Relaxed crystal structures

WOBr3 (C2/m), relaxed in r2SCAN+U+rVV10:
{"group": "C2/m", "cell": {"a": 13.302, "b": 3.747, "c": 11.633, "beta": 118.85}, "sites": [["W", "4i", 0.1167, 0, 0.1861], ["O", "4i", 0.393, 0, 0.8297], ["Br", "4i", 0.1109, 0, 0.9542], ["Br", "4i", 0.1048, 0, 0.3885], ["Br", "4i", 0.3261, 0, 0.2958]]}

W2Br3Cl3 (P-62m), relaxed in r2SCAN+U+rVV10:
{"group": "P-62m", "cell": {"a": 6.429, "c": 6.236}, "sites": [["W", "2e", 0, 0, 0.2478], ["Cl", "3f", 0.3008, 0, 0], ["Br", "3g", 0.6767, 0, 0.5]]}

WOBr2 (Immm), relaxed in r2SCAN+U+rVV10:
{"group": "Immm", "cell": {"a": 3.706, "b": 3.814, "c": 12.824}, "sites": [["W", "2a", 0, 0, 0], ["O", "2d", 0.5, 0, 0.5], ["Br", "4j", 0.5, 0, 0.1444]]}

RuWBr6 (P-31m), relaxed in r2SCAN+U+rVV10:
{"group": "P-31m", "cell": {"a": 6.532, "c": 5.988}, "sites": [["W", "1a", 0, 0, 0], ["Ru", "1b", 0, 0, 0.5], ["Br", "6k", 0.316, 0, 0.2578]]}

W2I3Br3 (P-62m), relaxed in r2SCAN+U+rVV10:
{"group": "P-62m", "cell": {"a": 6.972, "c": 6.531}, "sites": [["W", "2e", 0, 0, 0.2529], ["I", "3f", 0.3248, 0, 0], ["Br", "3g", 0.7018, 0, 0.5]]}

W2Br3Cl3 (Amm2), relaxed in r2SCAN+U+rVV10:
{"group": "Amm2", "cell": {"a": 6.236, "b": 11.071, "c": 6.401}, "sites": [["W", "4c", 0.2492, 0, 0], ["Br", "2a", 0, 0, 0.3264], ["Cl", "4d", 0, 0.1506, 0.8479], ["Cl", "2b", 0.5, 0, 0.6991], ["Br", "4e", 0.5, 0.1632, 0.1618]]}

W2Br3Cl3 (P-62m), relaxed in HSE06+D3:
{"group": "P-62m", "cell": {"a": 6.338, "c": 5.892}, "sites": [["W", "2e", 0, 0, 0.2271], ["Cl", "3f", 0.3181, 0, 0], ["Br", "3g", 0.6813, 0, 0.5]]}

W2Br3Cl3 (Pmmn), relaxed in r2SCAN+U+rVV10:
{"group": "Pmmn", "origin": 1, "cell": {"a": 11.023, "b": 6.241, "c": 6.422}, "sites": [["W", "4e", 0, 0.2488, 0.2422], ["Cl", "2a", 0, 0, 0.5428], ["Cl", "4f", 0.1509, 0, 0.0918], ["Br", "2b", 0, 0.5, 0.9181], ["Br", "4f", 0.3354, 0, 0.5974]]}

W2Br3Cl3 (Pmma), relaxed in r2SCAN+U+rVV10:
{"group": "Pmma", "cell": {"a": 6.243, "b": 11.025, "c": 6.426}, "sites": [["W", "2a", 0, 0, 0], ["W", "2d", 0, 0.5, 0.5], ["Br", "2e", 0.25, 0, 0.3251], ["Br", "4k", 0.25, 0.1654, 0.8402], ["Cl", "2f", 0.25, 0.5, 0.7988], ["Cl", "4k", 0.25, 0.3501, 0.3483]]}
